Relaxed structures from a DFT study of interstitial Si at the Si core of the basal 90° Shockley partial in SiC (P63mc)

They can include metastable forms and reference structures, such as a clean host or a free molecule. Learned potentials proposed many of the starting structures, and made any amorphous part.

The defect in the dipole's cell (C448Si449, charge -1, net moment 1 μB), relaxed in r2SCAN:
897
Lattice="19.5527 -20.1928 -1.5565 17.7566 20.1928 1.5522 0 0 12.3107" pbc="T T T"
Si 8.972 -2.386 -0.185
C 8.886 -5.503 -0.066
Si 26.573 -4.716 -0.065
C 26.465 -2.856 -0.109
C 17.602 -17.957 0.005
Si 19.385 -17.34 0.003
C 19.467 -15.446 -0.004
Si 15.959 -14.776 -0.002
Si 21.251 -14.826 -0.008
C 15.981 -12.888 -0.008
C 21.287 -12.925 -0.013
Si 14.214 -12.261 -0.011
Si 19.516 -12.288 -0.011
Si 24.853 -12.319 -0.023
C 14.207 -10.389 -0.014
C 19.519 -10.397 -0.012
C 24.861 -10.412 -0.02
Si 12.429 -9.784 -0.019
Si 17.741 -9.763 -0.012
Si 23.075 -9.772 -0.015
Si 28.43 -9.771 -0.025
C 12.409 -7.91 -0.023
C 17.714 -7.872 -0.012
C 23.056 -7.871 -0.014
C 28.436 -7.848 -0.026
Si 8.88 -7.352 -0.04
Si 14.168 -7.279 -0.014
Si 19.482 -7.245 -0.011
Si 24.836 -7.237 -0.017
Si 30.228 -7.213 -0.029
C 14.125 -5.402 -0.01
C 19.425 -5.356 -0.008
C 24.787 -5.348 -0.019
C 30.252 -5.305 -0.035
Si 10.64 -4.886 -0.021
Si 5.405 -4.814 -0.022
Si 15.869 -4.747 -0.006
Si 21.189 -4.717 -0.01
Si 32.071 -4.686 -0.011
C 10.65 -3.055 -0.009
C 5.49 -2.928 -0.018
C 15.769 -2.856 0.003
C 21.069 -2.823 -0.006
C 32.149 -2.785 -0.001
Si 13.985 -2.253 0.004
Si 3.79 -2.24 0.014
Si 19.255 -2.202 0
Si 24.636 -2.169 -0.017
Si 30.353 -2.097 0.013
C 13.783 -0.366 0.03
C 19.034 -0.317 0.014
C 24.321 -0.275 -0.004
C 36.017 -0.3 0.018
Si 0.505 0.322 0.026
C 4.062 -0.348 0.079
C 30.774 -0.216 0.108
Si 5.936 0.24 0.126
Si 11.99 0.229 0.072
Si 32.559 0.371 0.055
Si 27.186 -0.231 1.228
Si 9.405 0.203 1.203
C 8.07 -3.028 1.362
C 8.97 2.093 1.414
C 20.249 -17.979 1.545
Si 16.759 -17.305 1.544
C 22.128 -15.468 1.533
C 16.827 -15.415 1.537
Si 23.925 -14.856 1.523
Si 18.599 -14.802 1.534
C 13.332 -12.862 1.528
C 18.631 -12.907 1.53
C 23.956 -12.946 1.52
Si 16.865 -12.272 1.53
Si 22.18 -12.303 1.526
C 11.549 -10.4 1.52
C 16.861 -10.39 1.527
C 22.186 -10.406 1.526
C 27.537 -10.42 1.515
Si 9.771 -9.803 1.513
Si 15.085 -9.769 1.526
Si 20.405 -9.767 1.528
Si 25.756 -9.77 1.519
C 9.762 -7.938 1.505
C 15.059 -7.887 1.524
C 20.381 -7.868 1.528
C 25.749 -7.856 1.521
Si 11.526 -7.322 1.522
Si 16.82 -7.255 1.528
Si 22.157 -7.239 1.526
Si 27.537 -7.207 1.515
C 6.253 -5.456 1.514
C 11.505 -5.461 1.527
C 16.766 -5.37 1.532
C 22.104 -5.345 1.528
C 27.524 -5.293 1.506
Si 8.026 -4.877 1.455
Si 13.237 -4.785 1.529
Si 18.52 -4.728 1.533
Si 23.88 -4.704 1.524
Si 29.365 -4.669 1.51
C 2.889 -2.873 1.544
C 13.163 -2.895 1.542
C 18.405 -2.835 1.54
C 23.765 -2.803 1.526
C 29.372 -2.786 1.496
Si 6.371 -2.359 1.527
Si 27.461 -2.364 1.455
Si 11.393 -2.31 1.526
Si 16.605 -2.217 1.545
Si 21.933 -2.187 1.533
C 21.697 -0.302 1.541
Si 19.896 0.323 1.543
Si 25.075 0.47 1.547
C 19.728 2.217 1.54
C 24.948 2.332 1.529
Si 5.188 2.793 1.547
Si 10.754 2.756 1.515
Si 16.154 2.821 1.546
Si 21.476 2.857 1.536
Si 26.707 2.923 1.509
C 5.254 4.692 1.536
C 10.69 4.657 1.529
C 16.068 4.712 1.54
C 21.399 4.744 1.535
C 26.683 4.811 1.523
Si 7.06 5.303 1.507
Si 12.471 5.315 1.537
Si 17.839 5.355 1.539
Si 23.153 5.396 1.531
Si 28.433 5.468 1.54
C 7.079 7.222 1.523
C 12.445 7.225 1.537
C 17.797 7.25 1.538
C 23.119 7.278 1.531
C 28.426 7.333 1.537
Si 10.655 7.851 1.533
Si 16.012 7.871 1.539
Si 21.343 7.884 1.535
Si 26.652 7.919 1.528
C 10.657 9.767 1.535
C 16.004 9.766 1.54
C 21.328 9.763 1.536
C 26.642 9.781 1.526
Si 14.226 10.406 1.539
Si 19.556 10.395 1.539
Si 24.866 10.384 1.531
C 14.246 12.312 1.543
C 19.569 12.286 1.542
C 24.863 12.252 1.53
Si 16.034 12.933 1.545
Si 21.344 12.897 1.539
C 21.387 14.779 1.542
Si 33.097 -2.162 1.562
C 11.154 -0.421 1.593
C 1.355 -0.318 1.562
C 16.387 -0.331 1.566
C 33.407 -0.269 1.579
Si 3.158 0.3 1.574
Si 14.568 0.285 1.587
Si 35.189 0.34 1.564
C 3.362 2.192 1.557
C 14.382 2.178 1.551
C 30.128 2.374 1.559
Si 31.899 2.936 1.564
C 31.948 4.816 1.55
C 16.089 14.827 1.551
Si 17.885 15.451 1.551
C 18.001 17.347 1.562
Si 16.247 17.997 1.567
Si 30.083 0.499 1.703
C 6.746 -0.525 1.761
C 28.607 -0.294 2.303
C 8.277 -0.528 2.473
Si 8.806 -2.358 2.906
Si 8.879 -7.338 3.04
C 8.875 -5.478 3.017
Si 10.614 -4.83 3.048
Si 7.945 2.716 2.973
C 7.958 4.638 3.025
C 17.603 -17.957 3.086
Si 19.384 -17.338 3.083
C 19.466 -15.445 3.075
Si 15.965 -14.767 3.075
Si 21.25 -14.825 3.071
C 15.985 -12.884 3.07
C 21.286 -12.924 3.066
Si 14.214 -12.265 3.069
Si 19.515 -12.288 3.069
Si 24.856 -12.32 3.056
C 14.208 -10.393 3.065
C 19.519 -10.397 3.068
C 24.863 -10.411 3.06
Si 12.431 -9.788 3.06
Si 17.741 -9.764 3.068
Si 23.079 -9.769 3.063
Si 28.431 -9.767 3.055
C 12.415 -7.921 3.056
C 17.714 -7.872 3.068
C 23.063 -7.863 3.065
C 28.436 -7.843 3.057
Si 14.17 -7.28 3.062
Si 19.483 -7.244 3.068
Si 24.844 -7.224 3.061
Si 30.227 -7.201 3.065
C 14.127 -5.404 3.064
C 19.426 -5.355 3.071
C 24.803 -5.325 3.064
C 30.246 -5.287 3.07
Si 5.406 -4.819 3.064
Si 15.868 -4.745 3.071
Si 21.192 -4.715 3.07
Si 26.591 -4.679 3.065
Si 32.062 -4.658 3.068
C 5.495 -2.942 3.074
C 10.572 -2.936 3.056
C 15.763 -2.853 3.079
C 21.076 -2.82 3.076
C 26.509 -2.782 3.054
C 32.121 -2.762 3.08
Si 3.784 -2.249 3.084
Si 13.975 -2.247 3.086
Si 19.261 -2.202 3.078
Si 24.65 -2.146 3.055
Si 30.257 -1.966 3.051
C 3.976 -0.352 3.118
C 13.694 -0.365 3.142
C 19.056 -0.317 3.084
C 24.325 -0.261 3.09
C 36.036 -0.3 3.105
Si 0.523 0.321 3.11
Si 17.25 0.31 3.091
Si 22.531 0.345 3.083
Si 32.636 0.396 3.149
C 6.074 2.128 3.07
C 11.663 2.119 3.086
C 17.072 2.204 3.082
C 22.362 2.24 3.076
C 32.752 2.292 3.103
C 27.552 2.434 3.115
Si 2.498 2.829 3.1
Si 13.453 2.783 3.089
Si 18.829 2.84 3.078
Si 24.09 2.916 3.075
Si 29.313 3.034 3.099
C 13.378 4.681 3.078
C 18.743 4.728 3.076
C 24.039 4.792 3.073
C 29.313 4.884 3.083
Si 9.761 5.277 3.063
Si 15.158 5.336 3.079
Si 20.504 5.37 3.073
Si 25.795 5.439 3.058
Si 31.086 5.457 3.087
C 9.76 7.203 3.071
C 15.122 7.239 3.078
C 20.463 7.26 3.073
C 25.772 7.311 3.063
Si 7.979 7.856 3.065
Si 13.333 7.862 3.078
Si 18.683 7.877 3.076
Si 23.996 7.901 3.068
Si 29.313 7.93 3.076
C 13.33 9.767 3.078
C 18.67 9.764 3.077
C 23.982 9.77 3.07
Si 11.551 10.419 3.075
Si 16.896 10.401 3.078
Si 22.21 10.389 3.074
C 11.563 12.341 3.076
C 16.915 12.298 3.081
C 22.214 12.27 3.077
Si 18.696 12.918 3.082
Si 23.987 12.868 3.069
Si 13.359 12.96 3.082
C 18.75 14.807 3.087
C 13.401 14.858 3.087
Si 20.535 15.427 3.084
Si 15.211 15.474 3.09
C 15.321 17.37 3.102
Si 18.91 17.979 3.101
C 30.917 -0.154 3.22
Si 5.767 0.238 3.15
Si 11.818 0.22 3.188
Si 27.92 0.676 3.542
Si 8.34 0.212 4.295
C 8.056 -3.007 4.496
C 8.799 2.079 4.504
C 20.245 -17.979 4.622
C 22.127 -15.467 4.609
C 16.818 -15.426 4.615
Si 23.924 -14.854 4.599
Si 18.593 -14.808 4.614
C 13.328 -12.871 4.607
C 18.627 -12.911 4.609
C 23.955 -12.945 4.596
Si 16.861 -12.276 4.61
Si 22.18 -12.301 4.604
C 11.549 -10.4 4.599
C 16.86 -10.393 4.608
C 22.188 -10.402 4.604
C 27.538 -10.419 4.592
Si 9.771 -9.803 4.588
Si 15.084 -9.77 4.605
Si 20.407 -9.764 4.606
Si 25.758 -9.764 4.598
C 9.762 -7.94 4.578
C 15.058 -7.886 4.603
C 20.385 -7.865 4.607
C 25.756 -7.845 4.6
Si 11.525 -7.319 4.586
Si 16.819 -7.255 4.606
Si 22.162 -7.232 4.604
Si 27.545 -7.194 4.599
C 6.254 -5.462 4.595
C 11.503 -5.455 4.58
C 16.764 -5.37 4.609
C 22.112 -5.335 4.607
C 27.534 -5.274 4.601
Si 8.017 -4.868 4.554
Si 13.243 -4.796 4.603
Si 18.519 -4.728 4.61
Si 23.89 -4.682 4.607
Si 29.333 -4.591 4.595
C 2.891 -2.867 4.625
C 13.177 -2.916 4.614
C 18.402 -2.836 4.614
C 23.79 -2.778 4.615
C 29.316 -2.609 4.616
Si 11.411 -2.364 4.626
Si 6.375 -2.3 4.61
Si 16.605 -2.217 4.617
Si 21.943 -2.182 4.616
Si 33.113 -2.162 4.606
Si 27.381 -2.066 4.577
C 16.4 -0.331 4.624
C 21.702 -0.298 4.626
Si 14.592 0.287 4.64
Si 19.896 0.325 4.625
Si 25.124 0.406 4.644
C 3.377 2.186 4.643
C 14.398 2.18 4.622
C 19.723 2.218 4.617
C 24.963 2.301 4.615
C 30.176 2.454 4.646
Si 10.685 2.684 4.599
Si 5.208 2.779 4.632
Si 16.162 2.825 4.62
Si 21.468 2.861 4.612
Si 26.661 3.032 4.619
Si 31.924 2.964 4.638
C 10.657 4.617 4.608
C 5.261 4.683 4.617
C 16.072 4.714 4.616
C 21.396 4.748 4.61
C 31.959 4.836 4.627
C 26.662 4.877 4.614
Si 7.067 5.29 4.587
Si 12.454 5.296 4.614
Si 17.841 5.356 4.615
Si 23.146 5.413 4.604
Si 28.433 5.474 4.623
C 7.082 7.215 4.601
C 12.437 7.214 4.614
C 17.799 7.251 4.615
C 23.116 7.29 4.606
C 28.428 7.338 4.618
Si 10.653 7.853 4.61
Si 16.014 7.872 4.616
Si 21.34 7.889 4.611
Si 26.65 7.92 4.606
C 10.657 9.768 4.612
C 16.005 9.766 4.617
C 21.325 9.766 4.613
C 26.641 9.781 4.603
Si 14.227 10.408 4.616
Si 19.555 10.396 4.616
Si 24.866 10.387 4.608
C 14.247 12.313 4.617
C 19.568 12.286 4.62
C 24.863 12.257 4.607
Si 16.035 12.934 4.62
Si 21.342 12.898 4.617
C 16.091 14.826 4.625
C 21.385 14.778 4.621
Si 17.887 15.451 4.627
C 18.006 17.348 4.639
Si 16.254 17.997 4.641
C 6.596 -0.405 4.691
C 1.37 -0.318 4.66
C 33.441 -0.276 4.673
C 26.848 -0.23 4.707
Si 3.186 0.296 4.678
Si 35.204 0.34 4.652
Si 30.017 0.603 4.715
C 11.023 -0.534 4.837
C 9.482 -0.555 5.515
Si 8.971 -2.386 5.971
Si 27.849 0.603 6.01
Si 21.249 -14.827 6.149
C 15.973 -12.899 6.147
C 21.286 -12.925 6.143
Si 14.208 -12.27 6.146
Si 19.515 -12.289 6.146
Si 24.854 -12.317 6.133
C 14.204 -10.395 6.143
C 19.519 -10.397 6.144
C 24.863 -10.408 6.137
Si 12.429 -9.784 6.137
Si 17.741 -9.764 6.145
Si 23.081 -9.763 6.141
Si 28.433 -9.77 6.131
C 12.408 -7.911 6.133
C 17.715 -7.872 6.145
C 23.07 -7.854 6.142
C 28.442 -7.847 6.132
Si 8.879 -7.352 6.115
Si 14.167 -7.279 6.142
Si 19.483 -7.243 6.145
Si 24.854 -7.21 6.139
Si 30.231 -7.204 6.127
C 8.886 -5.503 6.09
C 14.124 -5.402 6.146
C 19.425 -5.355 6.147
C 24.821 -5.302 6.142
C 30.257 -5.288 6.123
Si 10.64 -4.886 6.135
Si 5.405 -4.813 6.133
Si 15.868 -4.747 6.149
Si 21.189 -4.713 6.145
Si 32.081 -4.688 6.138
Si 26.614 -4.632 6.145
C 10.65 -3.055 6.147
C 5.49 -2.928 6.138
C 21.066 -2.82 6.146
C 32.177 -2.793 6.145
Si 30.402 -2.101 6.139
C 11.69 2.121 6.141
C 27.515 2.424 6.142
Si 7.956 2.72 6.092
Si 24.063 2.94 6.136
C 7.962 4.641 6.125
C 24.027 4.812 6.138
Si 9.762 5.28 6.143
Si 25.777 5.467 6.144
C 9.761 7.206 6.148
C 25.765 7.33 6.147
Si 7.979 7.857 6.142
Si 23.99 7.909 6.147
C 23.979 9.775 6.147
Si 23.987 12.866 6.148
C 17.594 -17.962 6.163
Si 19.381 -17.343 6.16
C 19.463 -15.449 6.153
Si 15.945 -14.791 6.151
C 15.768 -2.856 6.157
C 26.556 -2.705 6.159
Si 13.984 -2.253 6.159
Si 3.789 -2.24 6.17
Si 19.253 -2.201 6.152
Si 24.665 -2.123 6.17
C 13.782 -0.365 6.183
C 4.061 -0.348 6.235
C 19.035 -0.316 6.157
C 36.027 -0.301 6.194
C 24.342 -0.24 6.201
C 30.803 -0.238 6.207
Si 11.99 0.229 6.227
Si 0.51 0.322 6.192
Si 17.232 0.31 6.167
Si 22.53 0.353 6.172
Si 32.572 0.367 6.183
C 6.105 2.137 6.187
C 17.066 2.204 6.161
C 22.347 2.246 6.15
C 32.729 2.265 6.177
Si 2.494 2.831 6.176
Si 13.466 2.795 6.152
Si 18.824 2.841 6.156
Si 34.502 2.874 6.175
Si 29.288 2.995 6.173
C 13.383 4.687 6.153
C 18.741 4.729 6.154
C 29.303 4.863 6.169
Si 15.161 5.339 6.154
Si 20.502 5.372 6.15
Si 31.075 5.445 6.163
C 15.124 7.24 6.154
C 20.462 7.261 6.151
Si 13.334 7.861 6.152
Si 18.683 7.878 6.154
Si 29.312 7.93 6.157
C 13.332 9.765 6.153
C 18.67 9.765 6.155
Si 11.553 10.416 6.151
Si 16.896 10.401 6.156
Si 22.207 10.391 6.152
C 11.57 12.332 6.152
C 16.915 12.299 6.159
C 22.213 12.271 6.154
Si 18.695 12.919 6.159
Si 13.362 12.958 6.154
C 18.75 14.809 6.165
C 13.408 14.856 6.156
Si 20.535 15.429 6.163
Si 15.216 15.472 6.164
C 15.331 17.366 6.173
Si 18.912 17.979 6.183
Si 5.936 0.24 6.282
Si 9.406 0.203 7.358
C 8.07 -3.028 7.518
Si 8.026 -4.877 7.611
Si 27.648 -2.114 7.636
C 28.196 -0.27 7.593
C 8.971 2.093 7.569
C 20.243 -17.981 7.701
C 22.127 -15.47 7.688
C 16.812 -15.43 7.69
Si 23.924 -14.856 7.678
Si 18.59 -14.809 7.688
C 13.324 -12.883 7.683
C 18.626 -12.912 7.684
C 23.955 -12.946 7.674
Si 16.859 -12.278 7.684
Si 22.18 -12.301 7.68
C 11.549 -10.402 7.676
C 16.859 -10.395 7.682
C 22.188 -10.401 7.68
C 27.538 -10.421 7.668
Si 9.771 -9.803 7.67
Si 15.084 -9.771 7.68
Si 20.406 -9.765 7.682
Si 25.759 -9.764 7.674
C 9.762 -7.939 7.661
C 15.059 -7.888 7.679
C 20.384 -7.866 7.683
C 25.758 -7.845 7.676
Si 11.526 -7.322 7.678
Si 16.819 -7.255 7.683
Si 22.161 -7.233 7.681
Si 27.547 -7.201 7.669
C 6.253 -5.456 7.67
C 11.505 -5.461 7.683
C 16.764 -5.37 7.686
C 22.107 -5.339 7.682
C 27.553 -5.285 7.665
Si 13.237 -4.785 7.684
Si 18.518 -4.727 7.687
Si 23.881 -4.686 7.677
Si 29.381 -4.658 7.677
C 2.888 -2.873 7.701
C 13.164 -2.894 7.697
C 18.401 -2.834 7.692
C 23.754 -2.792 7.673
C 29.451 -2.763 7.684
Si 6.371 -2.36 7.683
Si 11.393 -2.31 7.681
Si 16.603 -2.216 7.698
Si 21.921 -2.18 7.684
Si 33.109 -2.169 7.701
C 11.154 -0.421 7.748
C 1.357 -0.319 7.725
C 16.386 -0.33 7.717
C 21.66 -0.297 7.687
C 33.363 -0.276 7.743
Si 3.159 0.3 7.733
Si 14.567 0.285 7.74
Si 19.876 0.326 7.692
Si 35.168 0.338 7.728
Si 29.948 0.407 7.719
C 3.363 2.191 7.714
C 14.382 2.178 7.705
C 19.718 2.22 7.694
C 30.099 2.298 7.706
C 24.894 2.399 7.684
Si 5.188 2.793 7.704
Si 10.754 2.756 7.67
Si 16.154 2.822 7.7
Si 21.464 2.864 7.692
Si 31.87 2.902 7.71
Si 26.643 3.025 7.66
C 5.254 4.692 7.692
C 10.691 4.658 7.684
C 16.068 4.712 7.695
C 21.393 4.75 7.69
C 31.928 4.789 7.702
C 26.658 4.875 7.681
Si 7.06 5.303 7.663
Si 12.471 5.315 7.692
Si 17.839 5.355 7.693
Si 23.143 5.408 7.686
Si 28.426 5.469 7.698
C 7.079 7.223 7.678
C 12.445 7.225 7.692
C 17.798 7.251 7.693
C 23.115 7.287 7.687
C 28.425 7.335 7.696
Si 10.656 7.852 7.688
Si 16.013 7.871 7.694
Si 21.339 7.888 7.69
Si 26.649 7.926 7.687
C 10.658 9.767 7.69
C 16.005 9.766 7.695
C 21.325 9.766 7.691
C 26.642 9.786 7.683
Si 14.226 10.407 7.693
Si 19.555 10.397 7.694
Si 24.864 10.386 7.687
C 14.246 12.313 7.695
C 19.568 12.287 7.697
C 24.862 12.253 7.685
Si 16.035 12.934 7.699
Si 21.343 12.899 7.695
C 16.09 14.827 7.704
C 21.386 14.78 7.698
Si 17.886 15.451 7.706
C 18.002 17.346 7.717
Si 16.25 17.997 7.718
Si 25.042 0.537 7.773
C 6.747 -0.525 7.917
C 8.278 -0.529 8.628
Si 27.119 0.538 8.808
C 26.541 -2.72 9.121
Si 8.806 -2.358 9.061
Si 7.945 2.716 9.128
C 17.586 -17.961 9.237
Si 19.375 -17.342 9.236
C 19.46 -15.448 9.228
Si 15.958 -14.776 9.229
Si 21.246 -14.826 9.224
C 15.981 -12.89 9.224
C 21.284 -12.925 9.219
Si 14.211 -12.27 9.221
Si 19.513 -12.29 9.222
Si 24.856 -12.32 9.21
C 14.207 -10.397 9.218
C 19.518 -10.398 9.22
C 24.864 -10.411 9.212
Si 12.432 -9.79 9.215
Si 17.74 -9.765 9.221
Si 23.081 -9.766 9.218
Si 28.433 -9.773 9.207
C 12.415 -7.921 9.211
C 17.714 -7.873 9.221
C 23.067 -7.857 9.219
C 28.442 -7.854 9.206
Si 8.879 -7.339 9.196
Si 14.17 -7.28 9.216
Si 19.482 -7.244 9.222
Si 24.851 -7.214 9.215
Si 30.23 -7.21 9.22
C 8.875 -5.478 9.173
C 14.127 -5.403 9.219
C 19.423 -5.355 9.224
C 24.815 -5.307 9.211
C 30.255 -5.294 9.23
Si 5.406 -4.819 9.219
Si 10.614 -4.83 9.203
Si 15.868 -4.745 9.226
Si 21.188 -4.714 9.222
Si 32.075 -4.687 9.228
Si 26.607 -4.645 9.179
C 5.495 -2.942 9.23
C 10.573 -2.935 9.212
C 15.764 -2.852 9.235
C 21.063 -2.82 9.224
C 32.158 -2.784 9.245
Si 3.784 -2.25 9.24
Si 13.975 -2.246 9.242
Si 19.253 -2.2 9.231
Si 24.623 -2.13 9.192
C 19.041 -0.314 9.237
C 24.202 -0.266 9.235
Si 17.243 0.311 9.245
Si 22.463 0.345 9.236
C 6.075 2.127 9.226
C 11.664 2.119 9.241
C 17.068 2.204 9.238
C 22.336 2.244 9.235
C 27.505 2.355 9.17
Si 13.454 2.783 9.245
Si 18.824 2.841 9.235
Si 24.056 2.936 9.236
Si 34.493 2.87 9.248
Si 29.271 2.951 9.23
C 7.958 4.638 9.18
C 13.379 4.68 9.234
C 18.741 4.729 9.233
C 24.024 4.808 9.235
C 29.293 4.827 9.233
Si 9.761 5.276 9.218
Si 15.158 5.336 9.235
Si 20.502 5.372 9.231
Si 31.067 5.428 9.24
Si 25.776 5.462 9.22
C 9.76 7.203 9.226
C 15.123 7.239 9.233
C 20.462 7.261 9.23
C 25.764 7.325 9.224
Si 7.978 7.856 9.219
Si 13.334 7.861 9.233
Si 18.683 7.878 9.232
Si 23.99 7.907 9.227
Si 29.311 7.927 9.232
C 13.332 9.767 9.233
C 18.67 9.765 9.233
C 23.979 9.774 9.227
Si 11.552 10.418 9.229
Si 16.896 10.401 9.234
Si 22.207 10.391 9.23
C 11.566 12.341 9.23
C 16.915 12.299 9.237
C 22.213 12.271 9.232
Si 18.695 12.919 9.238
Si 23.986 12.868 9.225
Si 13.362 12.955 9.236
C 18.75 14.808 9.243
C 13.406 14.854 9.242
Si 20.535 15.427 9.24
Si 15.215 15.471 9.245
Si 30.368 -2.105 9.252
C 3.979 -0.353 9.274
C 13.696 -0.365 9.297
C 36.018 -0.302 9.263
C 30.68 -0.215 9.315
Si 5.769 0.238 9.306
Si 11.819 0.22 9.343
Si 0.514 0.32 9.267
Si 32.513 0.374 9.277
C 32.716 2.263 9.251
Si 2.495 2.827 9.256
C 15.325 17.369 9.257
Si 18.91 17.979 9.258
Si 8.341 0.212 10.45
C 26.809 -0.254 10.452
C 23.955 -12.946 10.75
C 27.537 -10.422 10.745
Si 9.772 -9.805 10.744
C 9.763 -7.941 10.733
Si 11.525 -7.319 10.741
Si 27.544 -7.209 10.739
C 11.503 -5.455 10.736
C 27.532 -5.298 10.723
Si 8.017 -4.868 10.709
C 8.056 -3.007 10.651
C 23.765 -2.793 10.747
Si 27.337 -2.092 10.696
Si 25.072 0.377 10.739
C 8.8 2.079 10.659
Si 26.667 3 10.715
C 26.658 4.854 10.743
Si 7.067 5.289 10.742
C 20.242 -17.978 10.773
C 22.126 -15.468 10.762
C 16.818 -15.425 10.77
Si 23.924 -14.855 10.752
Si 18.594 -14.807 10.768
C 13.332 -12.867 10.762
C 18.628 -12.91 10.763
Si 16.862 -12.275 10.763
Si 22.179 -12.303 10.756
C 11.55 -10.404 10.753
C 16.86 -10.392 10.76
C 22.186 -10.405 10.755
Si 15.084 -9.769 10.757
Si 20.405 -9.766 10.759
Si 25.757 -9.769 10.75
C 15.058 -7.886 10.757
C 20.382 -7.867 10.759
C 25.753 -7.852 10.752
Si 16.819 -7.255 10.76
Si 22.158 -7.237 10.758
C 6.254 -5.463 10.751
C 16.764 -5.37 10.764
C 22.105 -5.341 10.758
Si 13.244 -4.796 10.758
Si 18.518 -4.728 10.765
Si 23.881 -4.695 10.752
Si 29.325 -4.615 10.757
C 2.89 -2.867 10.781
C 13.178 -2.916 10.769
C 18.403 -2.835 10.771
C 29.311 -2.628 10.762
Si 11.412 -2.364 10.782
Si 6.375 -2.3 10.765
Si 16.605 -2.217 10.774
Si 21.925 -2.183 10.761
Si 33.11 -2.169 10.786
C 6.597 -0.405 10.847
C 1.369 -0.319 10.812
C 16.399 -0.331 10.783
C 21.656 -0.302 10.783
C 33.359 -0.275 10.806
Si 3.185 0.295 10.832
Si 14.592 0.287 10.797
Si 19.873 0.324 10.784
Si 35.162 0.34 10.795
C 3.376 2.185 10.797
C 14.397 2.18 10.779
C 19.716 2.218 10.777
C 24.957 2.284 10.752
C 30.162 2.401 10.782
Si 10.685 2.683 10.754
Si 5.208 2.778 10.787
Si 16.161 2.824 10.777
Si 21.461 2.861 10.774
Si 31.909 2.946 10.787
C 10.658 4.617 10.764
C 5.261 4.682 10.772
C 16.072 4.714 10.773
C 21.393 4.748 10.772
C 31.95 4.82 10.782
Si 12.454 5.295 10.769
Si 17.841 5.356 10.772
Si 23.144 5.411 10.77
Si 28.429 5.456 10.768
C 7.082 7.214 10.755
C 12.438 7.213 10.769
C 17.799 7.251 10.771
C 23.114 7.288 10.768
C 28.427 7.325 10.768
Si 10.654 7.851 10.765
Si 16.014 7.871 10.771
Si 21.339 7.888 10.769
Si 26.65 7.916 10.764
C 10.659 9.765 10.766
C 16.006 9.766 10.772
C 21.325 9.766 10.769
C 26.642 9.778 10.761
Si 14.228 10.406 10.772
Si 19.555 10.396 10.772
Si 24.867 10.385 10.764
C 14.248 12.312 10.774
C 19.568 12.286 10.775
C 24.864 12.256 10.762
Si 16.036 12.933 10.777
Si 21.342 12.897 10.773
C 16.091 14.827 10.783
C 21.385 14.778 10.777
Si 17.887 15.452 10.784
C 18.002 17.349 10.796
Si 16.25 17.997 10.799
Si 30.001 0.548 10.903
C 11.024 -0.534 10.993
Si 27.852 0.635 11.647
C 9.482 -0.555 11.67
C 27.567 2.42 12.214
Si 7.956 2.72 12.247
Si 17.232 0.31 12.329
Si 22.519 0.34 12.304
C 6.105 2.137 12.342
C 11.69 2.12 12.297
C 17.065 2.203 12.32
C 22.359 2.237 12.305
C 32.724 2.27 12.334
Si 2.492 2.831 12.329
Si 13.466 2.794 12.309
Si 18.824 2.84 12.316
Si 24.088 2.91 12.294
Si 34.499 2.876 12.332
Si 29.312 3.02 12.313
C 7.962 4.641 12.28
C 13.383 4.687 12.309
C 18.74 4.728 12.312
C 24.038 4.787 12.298
C 29.316 4.873 12.317
Si 9.762 5.28 12.298
Si 15.161 5.338 12.31
Si 20.502 5.37 12.31
Si 25.793 5.43 12.301
Si 31.084 5.453 12.32
C 9.761 7.205 12.303
C 15.124 7.24 12.31
C 20.462 7.26 12.308
C 25.772 7.304 12.303
Si 7.979 7.856 12.297
Si 13.335 7.859 12.307
Si 18.682 7.877 12.31
Si 23.996 7.899 12.305
Si 29.313 7.925 12.308
C 13.333 9.764 12.309
C 18.67 9.765 12.311
C 23.983 9.768 12.304
Si 11.554 10.411 12.306
Si 16.896 10.401 12.312
Si 22.21 10.388 12.307
C 11.571 12.325 12.308
C 16.915 12.299 12.315
C 22.214 12.268 12.31
Si 18.695 12.919 12.315
Si 23.988 12.865 12.304
Si 13.363 12.952 12.314
C 18.75 14.809 12.321
C 13.409 14.852 12.319
Si 20.535 15.429 12.319
Si 15.216 15.471 12.324
C 15.325 17.369 12.335
Si 18.911 17.979 12.339
